Relaxed point defects in Ba2La3Si3O12F (P63/m)

Each is one defect in a periodic cell, named by the atoms that it adds and removes. Nearby atoms may have rearranged, and its site needn't be the most stable one. Unless it was free, the lattice is the bulk crystal's, which may come from another functional.

Si in place of one F atom (Ba8F3La12O48Si13, charge +1), loosely relaxed in r2SCAN:
84
Lattice="4.9683 -8.6054 0 -4.9683 -8.6054 0 0 0 -14.7902" pbc="T T T"
O 0.743 -14.187 -14.303
O 1.924 -9.43 -14.331
O -3.313 -10.363 -14.18
Si -4.607 -9.049 -14.148
O -1.827 -12.528 -13.17
Si 1.303 -8.776 -12.969
O 1.203 -7.155 -12.998
La 3.603 -6.375 -12.987
Si 1.592 -13.876 -12.942
Si -3.115 -11.548 -12.945
La 3.556 -11.038 -12.905
O -1.863 -5.847 -12.942
O 0.541 -3.868 -12.931
O 1.621 -12.253 -12.801
O -0.177 -9.451 -12.803
La -2.152 -8.269 -12.813
O 0.712 -14.525 -11.717
O 2.305 -9.216 -11.741
O -2.924 -10.592 -11.642
Ba -0.2 -11.48 -11.079
Ba 0.053 -5.672 -11.03
O 2.84 -6.403 -10.594
O -2.032 -7.728 -10.477
O -0.77 -2.885 -10.533
F 0.01 -17.181 -9.278
O 1.838 -11.045 -9.33
La 2.474 -8.654 -9.281
Si -1.734 -3.261 -9.258
La 1.212 -14.996 -9.209
O -0.562 -13.306 -9.223
La -3.697 -10.716 -9.22
O -1.323 -10.009 -9.219
Si -1.253 -8.397 -9.19
O 0.279 -7.836 -9.199
Si 2.985 -5.477 -9.241
O -1.962 -4.876 -9.215
O 1.73 -4.428 -9.199
O 2.912 -6.535 -7.989
O -0.828 -2.794 -7.964
O -2.096 -7.824 -7.905
Ba 0.023 -11.451 -7.383
Ba 0.003 -5.733 -7.418
O 2.103 -9.375 -6.868
O 0.798 -14.406 -6.829
O -2.921 -10.701 -6.848
O -1.69 -12.757 -5.601
O 1.936 -12.329 -5.565
Si -2.974 -11.749 -5.586
O -0.247 -9.349 -5.557
Si 1.289 -8.783 -5.567
La -2.463 -8.547 -5.554
O 1.326 -7.164 -5.571
La 3.695 -6.484 -5.572
La -1.22 -2.209 -5.592
Si 1.711 -13.947 -5.537
O -1.855 -6.154 -5.53
O 0.588 -3.939 -5.543
F 0.009 -0.027 -5.503
O -2.839 -10.756 -4.274
O 2.103 -9.393 -4.275
O 0.787 -14.366 -4.246
Ba 0.006 -11.469 -3.75
Ba 0.017 -5.843 -3.723
O -0.769 -2.788 -3.178
O -2.191 -7.919 -3.092
O 3.044 -6.654 -3.128
O 0.271 -7.951 -1.974
O -1.92 -4.948 -2.029
La 1.342 -2.345 -2.03
O -0.579 -13.296 -1.889
O 1.88 -11.135 -1.89
Si 3.047 -5.583 -1.885
O 1.725 -4.616 -1.947
Si -1.689 -3.336 -1.921
La 1.248 -14.966 -1.835
O -1.381 -10.077 -1.773
La 2.434 -8.746 -1.837
Si -1.283 -8.457 -1.827
F -4.69 -8.763 -1.208
O 2.942 -6.551 -0.558
O -0.765 -3.061 -0.607
O -1.905 -7.724 -0.5
Ba 0.024 -5.715 -0.081
Ba 0.028 -11.446 -0.009

Si in place of one F atom (Ba8F3La12O48Si13, charge +3), loosely relaxed in r2SCAN:
84
Lattice="4.9683 -8.6054 0 -4.9683 -8.6054 0 0 0 -14.7902" pbc="T T T"
Si -3.829 -8.943 -14.57
O -3.206 -10.526 -14.373
O 0.737 -14.27 -14.319
O 2.162 -9.34 -14.255
O -1.766 -12.544 -13.129
Si 1.665 -13.965 -13.001
Si -3.074 -11.596 -13.013
La 3.611 -6.339 -12.951
O -1.881 -6.144 -12.997
O 0.559 -3.875 -12.985
O 1.923 -12.344 -12.92
O -0.089 -9.471 -12.857
Si 1.385 -8.746 -12.935
O 1.211 -7.14 -12.932
La -1.274 -2.278 -12.929
La -2.039 -8.413 -12.366
O -2.99 -10.563 -11.761
O 0.75 -14.454 -11.723
O 2.341 -9.225 -11.693
Ba 0.034 -11.552 -11.114
Ba 0.056 -5.597 -10.996
O 2.85 -6.37 -10.591
O -0.78 -2.875 -10.558
O -1.945 -7.534 -10.343
O -1.314 -9.949 -9.406
F -4.885 -8.543 -9.394
O 1.86 -10.99 -9.291
O -0.569 -13.242 -9.242
La -3.689 -10.72 -9.217
La 2.533 -8.618 -9.223
Si 2.991 -5.438 -9.242
O -1.966 -4.825 -9.167
O 1.717 -4.417 -9.186
Si -1.718 -3.217 -9.243
La 1.191 -14.933 -9.147
Si -1.202 -8.364 -9.114
O 0.326 -7.825 -9.105
O 2.958 -6.498 -7.988
O -0.794 -2.714 -7.976
O -2.096 -7.88 -7.847
Ba -0.016 -11.372 -7.408
Ba 0.011 -5.701 -7.389
O -2.904 -10.714 -6.905
O 0.751 -14.4 -6.836
O 2.135 -9.293 -6.807
O 1.919 -12.288 -5.656
Si 1.681 -13.896 -5.584
O -1.698 -12.755 -5.629
Si -2.98 -11.753 -5.635
O -0.265 -9.299 -5.558
La -2.496 -8.548 -5.574
La 3.666 -6.473 -5.579
O -1.914 -6.14 -5.551
La -1.241 -2.191 -5.59
Si 1.269 -8.734 -5.527
O 1.31 -7.113 -5.487
O 0.572 -3.918 -5.527
F -0.007 -0.011 -5.454
O 0.763 -14.24 -4.26
O -2.837 -10.731 -4.345
O 2.026 -9.368 -4.207
Ba 0 -11.455 -3.805
Ba -0.161 -5.871 -3.7
O -0.85 -2.938 -3.196
O -2.283 -7.891 -3.047
O 3.198 -6.732 -3.043
La 1.301 -2.531 -2.213
La 1.07 -14.879 -1.985
O 1.608 -4.768 -2.035
O -0.702 -13.222 -1.859
O 1.847 -11.09 -1.869
O -1.431 -10.178 -1.864
Si 2.993 -5.612 -1.859
O -2.028 -4.95 -1.87
Si -1.746 -3.333 -1.868
La 2.308 -8.705 -1.839
Si -1.468 -8.576 -1.817
O 0.013 -7.929 -1.651
F -4.748 -8.937 -1.259
O -0.781 -2.964 -0.6
O -2.475 -8.18 -0.466
O 2.857 -6.526 -0.507
Ba 0.059 -11.457 -0.004
Ba -0.014 -5.708 -0.026

Si in place of one F atom (Ba8F3La12O48Si13, charge +5), loosely relaxed in r2SCAN:
84
Lattice="4.9683 -8.6054 0 -4.9683 -8.6054 0 0 0 -14.7902" pbc="T T T"
Si -4.968 -8.604 -14.111
O 0.622 -15.74 -13.739
O -4.014 -9.876 -13.72
O 3.39 -8.788 -13.72
O -2.024 -12.04 -13.491
O 0.526 -9.43 -13.493
O 1.501 -12.935 -13.432
Si 1.792 -8.658 -12.851
La -1.747 -8.586 -12.861
La 3.331 -5.833 -12.856
La -1.579 -2.796 -12.854
Si 1.539 -14.438 -12.837
Si -3.327 -11.332 -12.85
O 1.396 -7.106 -12.839
O -1.889 -6.269 -12.849
O 0.493 -3.843 -12.839
O 0.583 -14.445 -11.557
O -2.83 -10.522 -11.564
O 2.241 -9.497 -11.566
Ba -0.001 -11.479 -11.07
Ba -0.001 -5.742 -10.885
O -1.845 -7.863 -10.647
O 2.76 -6.276 -10.644
O -0.907 -3.073 -10.639
F 0.004 -0.008 -9.357
O -0.58 -13.237 -9.286
O 1.816 -11.095 -9.288
O -1.237 -10.093 -9.286
La 1.158 -15.04 -9.15
La -3.659 -10.707 -9.156
La 2.506 -8.692 -9.151
Si -1.205 -8.476 -9.248
Si 2.975 -5.418 -9.244
Si -1.767 -3.325 -9.245
O 0.306 -7.869 -9.14
O -1.995 -4.937 -9.142
O 1.688 -4.422 -9.13
O -2.172 -7.94 -8.034
O 3.011 -6.527 -8.033
O -0.822 -2.75 -8.033
Ba 0.002 -11.474 -7.367
Ba -0.008 -5.751 -7.373
O 0.795 -14.403 -6.84
O -2.917 -10.704 -6.849
O 2.133 -9.327 -6.841
Si 1.727 -13.928 -5.574
O -1.712 -12.768 -5.587
O 1.972 -12.319 -5.582
Si -2.983 -11.752 -5.587
O -0.254 -9.355 -5.573
Si 1.26 -8.755 -5.574
La -2.467 -8.569 -5.618
La 3.678 -6.472 -5.617
La -1.21 -2.191 -5.621
O 1.317 -7.14 -5.527
O -1.875 -6.188 -5.521
O 0.556 -3.899 -5.548
F 0.003 -0.006 -5.415
O 0.78 -14.298 -4.27
O -2.839 -10.754 -4.275
O 2.062 -9.381 -4.27
Ba -0.002 -11.486 -3.799
Ba 0.002 -5.72 -3.762
O -2.287 -7.997 -3.077
O 3.047 -6.582 -3.081
O -0.78 -2.715 -3.092
La 1.284 -14.95 -2.109
La -3.637 -10.85 -2.109
La 2.339 -8.622 -2.1
O 0.181 -7.874 -1.962
O -1.966 -4.846 -1.932
O 1.765 -4.487 -1.948
O -0.502 -13.412 -1.752
O 1.929 -10.949 -1.783
O -1.397 -10.09 -1.76
Si -1.337 -8.471 -1.818
Si 3.018 -5.531 -1.813
Si -1.684 -3.235 -1.819
F 4.963 -8.607 -0.981
O -2.001 -7.821 -0.463
O 2.77 -6.435 -0.463
O -0.794 -2.974 -0.462
Ba 0.018 -11.487 -0.172
Ba -0.005 -5.737 -0.091

Si in place of one F atom (Ba8F3La12O48Si13, charge -1), loosely relaxed in r2SCAN:
84
Lattice="4.9683 -8.6054 0 -4.9683 -8.6054 0 0 0 -14.7902" pbc="T T T"
O -2.866 -10.698 -14.349
O 0.739 -14.444 -14.241
O 2.157 -9.309 -14.24
O 1.784 -12.239 -13.135
O -0.24 -9.412 -13.061
La -2.304 -8.357 -13.062
Si 1.653 -13.855 -13.003
Si -3.104 -11.602 -13.011
O -1.86 -5.958 -12.995
O 0.559 -3.941 -13.048
Si 1.274 -8.798 -12.949
O 1.276 -7.174 -12.919
La 3.667 -6.398 -12.91
La -1.286 -2.3 -12.93
O -1.796 -12.546 -12.749
O -3.394 -10.419 -11.829
O 0.77 -14.143 -11.658
O 1.94 -9.463 -11.618
Si -4.686 -8.869 -11.514
Ba 0.073 -11.486 -11.119
Ba 0.043 -5.725 -11.059
O -1.753 -7.703 -10.646
O -0.855 -3.166 -10.558
O 3 -6.535 -10.516
O -1.372 -10.086 -9.413
La 2.608 -8.729 -9.261
Si -1.179 -8.472 -9.324
La -3.782 -6.57 -9.347
O 1.766 -4.439 -9.327
O -0.52 -13.328 -9.208
O 1.885 -11.125 -9.208
Si 3.022 -5.478 -9.239
Si -1.746 -3.43 -9.213
La 1.179 -2.088 -9.216
O 0.374 -8.006 -9.134
O -2.015 -5.029 -9.119
F 4.931 -8.627 -8.205
O -2.08 -7.935 -8.052
O -0.785 -2.948 -7.963
O 2.829 -6.457 -7.935
Ba 0.055 -5.796 -7.461
Ba -0.039 -11.443 -7.428
O -2.888 -10.718 -6.866
O 0.779 -14.498 -6.835
O 2.151 -9.358 -6.814
O 1.925 -12.326 -5.657
La -2.497 -8.538 -5.658
Si 1.713 -13.947 -5.606
O -1.684 -12.753 -5.582
Si -2.967 -11.739 -5.577
O -0.259 -9.353 -5.601
La 3.693 -6.505 -5.607
O -1.842 -6.138 -5.607
O 0.599 -3.939 -5.581
La -1.205 -2.202 -5.596
Si 1.274 -8.782 -5.548
O 1.3 -7.164 -5.529
F 0.002 -0.029 -5.255
O 0.823 -14.313 -4.267
O -2.872 -10.724 -4.289
O 2.053 -9.404 -4.24
Ba 0.016 -11.476 -3.782
Ba -0.013 -5.732 -3.721
O -2.098 -7.83 -3.238
O -0.823 -2.865 -3.206
O 2.948 -6.542 -3.144
Si -1.266 -8.413 -1.95
La 1.198 -15 -1.926
O -0.584 -13.283 -1.881
O 1.846 -11.076 -1.854
La -3.681 -10.741 -1.927
O -1.297 -10.028 -1.931
La 2.477 -8.679 -1.853
F -4.953 -8.594 -1.869
O 0.266 -7.841 -1.931
Si 2.985 -5.493 -1.882
O -1.946 -4.894 -1.869
O 1.705 -4.475 -1.936
Si -1.715 -3.275 -1.881
O -2.068 -7.779 -0.66
O -0.759 -2.826 -0.628
O 2.857 -6.446 -0.545
Ba 0.034 -5.727 -0.083
Ba -0.108 -11.447 -0.028

Si in place of one F atom (Ba8F3La12O48Si13, charge -3), loosely relaxed in r2SCAN:
84
Lattice="4.9683 -8.6054 0 -4.9683 -8.6054 0 0 0 -14.7902" pbc="T T T"
Ba 0.003 -11.472 -14.722
Si -4.967 -8.603 -14.47
O 0.805 -14.035 -14.255
O -2.627 -10.898 -14.264
O 1.838 -9.501 -14.246
La -2.449 -8.525 -13.022
La 3.644 -6.458 -13.029
La -1.191 -2.219 -13.023
Si 1.693 -13.858 -12.9
Si -2.914 -11.746 -12.902
Si 1.222 -8.819 -12.9
O 1.224 -7.2 -12.947
O -1.873 -6.064 -12.947
O 0.653 -3.954 -12.946
O -1.635 -12.737 -12.717
O 1.916 -12.255 -12.72
O -0.282 -9.427 -12.742
O 0.788 -14.425 -11.641
O -2.957 -10.673 -11.648
O 2.146 -9.325 -11.63
Ba 0.004 -11.468 -11.071
Ba 0 -5.739 -11.101
O -2.14 -7.831 -10.483
O 2.886 -6.546 -10.484
O -0.745 -2.834 -10.482
La 1.199 -15.01 -9.252
La -3.664 -10.746 -9.253
O -0.603 -13.297 -9.215
O 1.881 -11.083 -9.207
O -1.283 -10.04 -9.212
La 2.462 -8.667 -9.25
Si -1.287 -8.421 -9.214
O 0.24 -7.83 -9.24
Si 2.968 -5.508 -9.218
O -1.931 -4.9 -9.243
O 1.691 -4.484 -9.248
Si -1.682 -3.282 -9.214
F 0 -0.001 -9.174
O -2.089 -7.84 -7.902
O 2.864 -6.489 -7.903
O -0.776 -2.879 -7.902
Ba 0.001 -5.736 -7.415
Ba -0.002 -11.475 -7.33
O 0.794 -14.301 -6.867
O -2.845 -10.75 -6.868
O 2.054 -9.373 -6.865
F -0.001 0.001 -5.874
Si 1.695 -13.924 -5.542
O -1.689 -12.736 -5.503
O 1.939 -12.304 -5.508
Si -2.97 -11.716 -5.541
O -0.25 -9.378 -5.508
Si 1.275 -8.781 -5.542
La -2.491 -8.541 -5.462
O 1.268 -7.161 -5.549
La 3.675 -6.489 -5.461
O -1.867 -6.122 -5.549
O 0.601 -3.929 -5.548
La -1.183 -2.177 -5.461
O 0.755 -14.412 -4.293
O -2.926 -10.656 -4.293
O 2.167 -9.35 -4.291
Ba 0.001 -11.473 -3.658
Ba -0.001 -5.739 -3.65
O -2.039 -7.856 -3.144
O 2.857 -6.448 -3.141
O -0.816 -2.906 -3.143
F -4.966 -8.603 -2.894
O 0.369 -7.885 -1.979
O -2.036 -4.985 -1.982
O 1.668 -4.35 -1.985
Si -1.16 -8.433 -1.877
Si 2.912 -5.393 -1.878
Si -1.754 -3.386 -1.877
O -0.603 -13.291 -1.849
O 1.875 -11.085 -1.847
O -1.277 -10.045 -1.849
La 1.138 -15.153 -1.704
La -3.754 -10.618 -1.704
La 2.62 -8.651 -1.709
O -1.823 -7.754 -0.544
O 2.657 -6.303 -0.541
O -0.835 -3.151 -0.543
Ba -0.002 -5.738 -0.076

Si in place of one F atom (Ba8F3La12O48Si13, charge +2, atomic moments summing to 0.5 μB), loosely relaxed in r2SCAN:
84
Lattice="4.9683 -8.6054 0 -4.9683 -8.6054 0 0 0 -14.7902" pbc="T T T"
Si -3.718 -9.095 -14.533
O 0.725 -14.363 -14.265
O 2.195 -9.312 -14.286
O -2.831 -10.537 -14.162
Si 1.668 -13.998 -12.972
O -1.718 -12.692 -13.002
O -1.864 -6.152 -12.962
O 0.606 -3.805 -12.972
La -1.275 -2.294 -12.986
O 1.916 -12.371 -12.939
Si -2.954 -11.647 -12.885
Si 1.448 -8.748 -12.944
O 1.141 -7.16 -12.938
La 3.63 -6.434 -12.932
O 0.049 -9.578 -12.767
La -1.896 -8.457 -12.412
O 2.536 -9.09 -11.759
O 0.756 -14.453 -11.677
O -2.806 -10.668 -11.594
Ba 0.016 -11.643 -11.068
Ba 0.064 -5.59 -10.995
O 2.856 -6.379 -10.556
O -0.752 -2.882 -10.573
O -1.994 -7.63 -10.344
O 1.876 -10.975 -9.337
O -1.249 -9.972 -9.303
F -4.896 -8.558 -9.33
Si -1.707 -3.211 -9.271
O -0.569 -13.283 -9.169
La -3.656 -10.714 -9.192
La 2.528 -8.615 -9.216
O 0.327 -7.784 -9.163
Si 2.982 -5.459 -9.198
O -1.981 -4.819 -9.201
O 1.715 -4.43 -9.151
La 1.203 -14.968 -9.126
Si -1.185 -8.375 -9.103
O 2.93 -6.525 -7.951
O -0.808 -2.725 -7.983
O -2.043 -7.842 -7.826
Ba 0.005 -11.398 -7.377
Ba -0.038 -5.698 -7.382
O -2.889 -10.704 -6.902
O 0.771 -14.439 -6.809
O 2.055 -9.348 -6.84
O -1.721 -12.748 -5.619
O 1.892 -12.314 -5.61
Si -2.999 -11.739 -5.634
La 3.7 -10.798 -5.582
Si 1.224 -8.751 -5.552
F 4.929 -8.622 -5.617
O 1.245 -7.133 -5.551
O 0.555 -3.908 -5.56
Si 1.667 -13.926 -5.535
O -0.301 -9.336 -5.533
La -2.516 -8.525 -5.543
La 3.619 -6.482 -5.544
O -1.903 -6.132 -5.477
O -2.901 -10.708 -4.349
O 2.038 -9.345 -4.25
O 0.72 -14.304 -4.241
Ba -0.043 -11.478 -3.777
Ba -0.069 -5.811 -3.657
O -0.909 -3.01 -3.224
O 2.796 -6.506 -3.138
O -2.239 -7.894 -3.044
F 4.815 -8.612 -2.391
La 1.14 -2.237 -2.204
La 1.034 -14.992 -1.947
O -0.664 -13.276 -1.882
O 1.809 -11.088 -1.875
O -1.417 -10.172 -1.873
La 2.386 -8.665 -1.893
Si 2.908 -5.486 -1.858
O 1.621 -4.482 -1.872
Si -1.8 -3.356 -1.878
Si -1.423 -8.57 -1.811
O -2.063 -4.971 -1.82
O 0.041 -7.903 -1.632
O -0.823 -2.928 -0.624
O 2.837 -6.481 -0.547
O -2.426 -8.189 -0.445
Ba 0.005 -11.499 -0.014
Ba 0.006 -5.656 -0.035

Si in place of one F atom (Ba8F3La12O48Si13, charge +4, atomic moments summing to 0.6 μB), loosely relaxed in r2SCAN:
84
Lattice="4.9683 -8.6054 0 -4.9683 -8.6054 0 0 0 -14.7902" pbc="T T T"
Si -3.572 -8.415 -14.481
O 2.156 -9.372 -14.275
O 0.864 -15.329 -14.225
O -3.242 -10.221 -14.228
O 1.843 -12.763 -13.381
O -1.776 -12.392 -13.173
O 0.557 -3.878 -13.15
Si -3.137 -11.506 -13.049
Si -3.283 -5.748 -13.025
La -1.366 -2.45 -13.035
Si 1.467 -8.776 -12.904
O 1.209 -7.181 -12.893
O -1.842 -6.443 -12.882
La 3.417 -6.236 -12.892
O 0.043 -9.57 -12.729
La -1.926 -8.704 -12.025
O 0.666 -14.5 -11.763
O -3.18 -10.666 -11.662
O 2.528 -9.218 -11.744
Ba 0.177 -11.743 -11.176
Ba 0.013 -5.586 -10.992
O 2.769 -6.321 -10.587
O -0.912 -3.01 -10.646
O -1.896 -7.362 -10.244
O -1.377 -9.852 -9.644
F -4.853 -8.549 -9.474
O -0.615 -13.213 -9.255
O 1.801 -10.957 -9.329
Si -1.786 -3.206 -9.261
La -3.725 -10.742 -9.191
La 2.566 -8.636 -9.21
Si 2.953 -5.423 -9.218
La 1.153 -14.952 -9.105
Si -1.198 -8.326 -9.092
O -2.053 -4.792 -9.052
O 1.66 -4.436 -9.109
O 0.352 -7.881 -9.03
O -0.85 -2.572 -8.065
O 3 -6.513 -7.995
O -2.101 -7.955 -7.809
Ba -0.048 -11.309 -7.437
Ba -0.027 -5.739 -7.379
O 0.731 -14.383 -6.855
O -2.87 -10.698 -6.901
O 2.138 -9.247 -6.799
O 1.898 -12.237 -5.715
Si 1.675 -13.844 -5.634
O -1.731 -12.74 -5.604
Si -3.011 -11.734 -5.628
La 3.722 -10.751 -5.612
La -2.493 -8.557 -5.561
La 3.65 -6.446 -5.595
O 0.531 -3.888 -5.614
O -0.247 -9.304 -5.522
Si 1.277 -8.715 -5.503
O -1.937 -6.104 -5.538
F -0.005 -17.17 -5.427
O 1.308 -7.09 -5.446
O 0.725 -14.152 -4.317
O -2.935 -10.728 -4.319
O 2.078 -9.339 -4.206
Ba -0.037 -11.464 -3.799
Ba -0.116 -5.745 -3.72
O -0.848 -2.914 -3.209
O -2.259 -7.89 -3.133
O 3.353 -6.677 -2.928
La 1.072 -14.899 -2.194
La 1.242 -2.405 -2.097
O 1.717 -4.639 -2.044
O 1.832 -11.057 -1.902
O -1.45 -10.148 -1.905
La 2.372 -8.683 -1.871
Si -1.389 -8.547 -1.931
O -2.056 -4.932 -1.896
Si -1.775 -3.317 -1.903
O 0.111 -7.941 -1.836
Si 3.033 -5.56 -1.747
O -0.583 -13.274 -1.605
F -4.697 -8.676 -0.935
O -2.234 -8.019 -0.56
O -0.803 -2.93 -0.64
O 2.706 -6.475 -0.43
Ba -0.09 -5.822 -0.05
Ba 0.025 -11.268 -0.047

Si in place of one F atom (Ba8F3La12O48Si13, charge -2, atomic moments summing to 0.5 μB), loosely relaxed in r2SCAN:
84
Lattice="4.9683 -8.6054 0 -4.9683 -8.6054 0 0 0 -14.7902" pbc="T T T"
O -2.917 -10.688 -14.293
O 2.164 -9.324 -14.253
O 0.774 -14.449 -14.249
O 1.859 -12.262 -13.151
O -1.672 -12.726 -13.09
O -0.268 -9.417 -13.145
Si 1.674 -13.873 -12.991
Si -2.953 -11.713 -13.004
Si 1.241 -8.816 -12.985
La -2.394 -8.487 -12.955
O -1.868 -6.036 -12.957
O 0.624 -3.936 -12.979
O 1.241 -7.194 -12.946
La 3.64 -6.44 -12.937
La -1.244 -2.269 -12.91
O -2.754 -10.783 -11.675
O 0.783 -14.092 -11.643
O 1.849 -9.498 -11.637
Si -4.951 -8.619 -11.47
Ba -0.031 -11.474 -11.166
Ba 0.029 -5.741 -11.044
O -1.813 -7.757 -10.595
O 2.766 -6.395 -10.55
O -0.826 -3.123 -10.575
La 1.168 -15.131 -9.367
O 1.873 -11.109 -9.264
La -3.747 -10.644 -9.326
O -1.298 -10.056 -9.276
La 2.587 -8.689 -9.332
Si -1.17 -8.442 -9.256
O -0.577 -13.312 -9.246
Si 2.947 -5.43 -9.233
O 1.704 -4.375 -9.198
Si -1.741 -3.388 -9.243
O 0.364 -7.909 -9.13
O -2.003 -4.991 -9.146
F 4.962 -8.601 -8.226
O -2.062 -7.865 -7.998
O 2.838 -6.454 -7.952
O -0.8 -2.9 -7.982
Ba 0.021 -5.751 -7.451
Ba -0.005 -11.479 -7.438
O 0.767 -14.429 -6.832
O -2.923 -10.681 -6.845
O 2.158 -9.356 -6.829
La -2.491 -8.541 -5.652
Si 1.704 -13.933 -5.581
O -1.694 -12.744 -5.604
O 1.947 -12.314 -5.621
Si -2.973 -11.724 -5.577
O -0.254 -9.375 -5.61
Si 1.273 -8.786 -5.569
O 1.278 -7.167 -5.554
La 3.677 -6.495 -5.636
O -1.859 -6.135 -5.578
O 0.594 -3.93 -5.568
La -1.185 -2.184 -5.631
F 0.001 -0.006 -5.259
O 0.8 -14.308 -4.257
O -2.855 -10.736 -4.268
O 2.056 -9.39 -4.254
Ba 0.004 -11.479 -3.787
Ba -0.003 -5.741 -3.708
O -2.097 -7.839 -3.212
O 2.888 -6.519 -3.192
O -0.789 -2.87 -3.203
La 1.202 -15.012 -1.885
O -0.596 -13.304 -1.896
O 1.871 -11.083 -1.888
La -3.667 -10.752 -1.884
O -1.289 -10.041 -1.915
La 2.463 -8.676 -1.865
F -4.966 -8.607 -1.887
Si -1.281 -8.423 -1.911
O 0.248 -7.839 -1.89
Si 2.972 -5.511 -1.898
O -1.936 -4.902 -1.873
O 1.697 -4.486 -1.894
Si -1.693 -3.284 -1.892
O -2.113 -7.821 -0.63
O 2.871 -6.521 -0.606
O -0.754 -2.845 -0.621
Ba -0.035 -11.469 -0.052
Ba 0.011 -5.738 -0.036

Si in place of one O atom (Ba8F4La12O47Si13, charge +2), loosely relaxed in r2SCAN:
84
Lattice="4.9683 -8.6054 0 -4.9683 -8.6054 0 0 0 -14.7902" pbc="T T T"
Ba 0.337 -11.58 -14.635
O 2.111 -9.324 -14.274
O 0.855 -14.334 -14.152
O 0.719 -3.932 -13.096
Si -2.784 -11.847 -12.989
La -1.088 -2.179 -13.014
O -0.194 -9.414 -12.914
Si 1.308 -8.764 -12.94
F -4.869 -8.61 -12.94
O 1.27 -7.147 -12.945
La 3.7 -6.542 -12.852
O -1.769 -6.137 -12.884
Si 1.786 -13.951 -12.846
O 2.086 -12.344 -12.816
La -2.382 -8.461 -12.814
O -1.546 -12.849 -12.716
O -2.85 -10.672 -11.855
O 2.233 -9.315 -11.697
O 0.871 -14.438 -11.581
Ba 0.117 -11.496 -11.079
Ba 0.102 -5.689 -11.066
O -0.708 -2.882 -10.593
O -2.071 -7.836 -10.523
O 2.982 -6.515 -10.485
La -3.61 -10.769 -9.33
O -1.241 -10.051 -9.314
La 2.528 -8.647 -9.261
Si -1.196 -8.435 -9.272
O 0.316 -7.834 -9.293
O -1.906 -4.895 -9.252
Si -1.642 -3.284 -9.295
La 1.25 -15.027 -9.206
O -0.503 -13.313 -9.163
O 1.948 -11.043 -9.243
F -4.894 -8.634 -9.21
Si 3.052 -5.503 -9.182
O 1.78 -4.476 -9.228
O -0.709 -2.858 -8.003
O -1.979 -7.856 -7.947
O 2.919 -6.526 -7.899
Ba 0.003 -11.411 -7.398
Ba 0.031 -5.737 -7.419
O -2.862 -10.719 -6.963
O 2.09 -9.301 -6.825
O 0.807 -14.739 -6.709
O -1.699 -12.836 -5.756
O 1.827 -12.431 -5.653
Si -2.926 -11.765 -5.704
La 3.606 -10.891 -5.734
La -2.437 -8.559 -5.69
Si 1.645 -14.048 -5.473
O -0.236 -9.357 -5.501
Si 1.266 -8.723 -5.511
O 1.243 -7.103 -5.501
La 3.626 -6.509 -5.481
O 0.587 -3.843 -5.532
O -1.88 -6.196 -5.391
F 0.109 -0.328 -5.033
O -2.621 -10.785 -4.412
O 0.701 -14.34 -4.158
O 2.158 -9.256 -4.241
Ba -0.084 -11.531 -3.729
Ba -0.052 -5.662 -3.661
O -1.028 -2.986 -3.326
O 2.529 -6.03 -3.028
O -2.523 -8.307 -2.921
La 0.802 -1.679 -2.771
F 4.599 -8.302 -2.079
O -0.017 -8.029 -1.974
O 1.758 -10.995 -1.94
Si -1.848 -3.269 -1.917
La 2.235 -8.558 -1.825
O -2.067 -4.889 -1.85
La 1.138 -14.999 -1.737
O -0.521 -13.25 -1.729
Si -1.509 -8.589 -1.663
Si 2.947 -5.23 -1.67
O 1.937 -3.872 -1.419
O -1.499 -10.239 -1.335
O -0.921 -2.804 -0.672
O 2.732 -6.303 -0.461
Si -2.855 -11.014 -0.437
O -2.116 -7.776 -0.398
Ba -0.077 -5.732 -0.038

Si in place of one O atom (Ba8F4La12O47Si13, charge +4), loosely relaxed in r2SCAN:
84
Lattice="4.9683 -8.6054 0 -4.9683 -8.6054 0 0 0 -14.7902" pbc="T T T"
Ba 0.221 -11.393 -14.705
Ba -0.005 -6.137 -14.728
O 0.828 -14.212 -14.226
O 2.122 -9.314 -14.158
O 0.478 -4.107 -13.096
Si 1.869 -3.271 -13.087
F 0.023 -17.133 -13.043
Si 1.765 -13.865 -12.917
O -1.707 -12.675 -12.933
O 2.047 -12.254 -12.921
O -0.245 -9.342 -12.888
La 3.698 -6.427 -12.855
O -1.832 -6.115 -12.92
Si 1.299 -8.779 -12.829
La -2.469 -8.428 -12.757
O 1.351 -7.167 -12.769
La -1.137 -2.122 -12.745
O -3.252 -10.64 -12.037
O 0.838 -14.321 -11.639
O 2.145 -9.418 -11.573
Ba 0.098 -11.53 -11.105
Ba 0.009 -5.719 -11.019
O -2.064 -7.75 -10.551
O 3.072 -6.517 -10.466
O -0.774 -2.908 -10.548
O -1.321 -10.044 -9.444
La -3.635 -10.79 -9.304
F -4.883 -8.651 -9.255
Si -1.209 -8.435 -9.33
O 0.316 -7.88 -9.288
O 1.779 -4.478 -9.274
La 1.209 -15.012 -9.206
O 1.923 -11.044 -9.187
La 2.531 -8.631 -9.215
Si 3.068 -5.481 -9.187
O -1.947 -4.915 -9.194
Si -1.693 -3.312 -9.24
O -0.495 -13.277 -9.135
O -1.984 -7.862 -7.999
O -0.7 -2.899 -7.992
O 2.918 -6.475 -7.882
Ba -0.018 -11.329 -7.421
Ba 0.097 -5.763 -7.431
O -2.78 -10.693 -7
O 2.174 -9.289 -6.781
O 0.874 -14.761 -6.663
La 3.604 -10.962 -5.803
La -2.328 -8.455 -5.804
O -1.604 -12.744 -5.651
O 1.794 -12.382 -5.661
Si -2.852 -11.699 -5.709
O 0.675 -3.809 -5.583
Si 1.703 -14.005 -5.459
O -0.179 -9.31 -5.512
Si 1.342 -8.721 -5.471
O 1.341 -7.103 -5.475
La 3.676 -6.444 -5.508
O -1.79 -6.094 -5.402
F 0.101 -0.205 -5.231
O -2.601 -10.654 -4.448
O 2.156 -9.326 -4.168
O 0.819 -14.279 -4.098
Ba 0.036 -11.408 -3.695
Ba 0.119 -5.572 -3.716
O -0.843 -2.98 -3.385
La -4.251 -9.838 -3.145
O 2.604 -6.286 -3
O -2.463 -8.175 -2.93
F -0.278 -16.721 -1.89
Si -1.412 -3.25 -1.883
La 1.301 -14.786 -1.721
O -0.601 -13.223 -1.747
O -0.138 -9.023 -1.728
La 2.253 -8.596 -1.741
Si 2.968 -5.409 -1.678
O 2.224 -11.016 -1.622
Si -1.726 -8.79 -1.607
O -1.609 -4.829 -1.629
O 1.736 -4.256 -1.48
O -2.512 -10.307 -1.391
O -0.107 -2.55 -0.945
Si 1.53 -2.87 -0.591
O -2.172 -7.85 -0.376
O 2.779 -6.444 -0.433
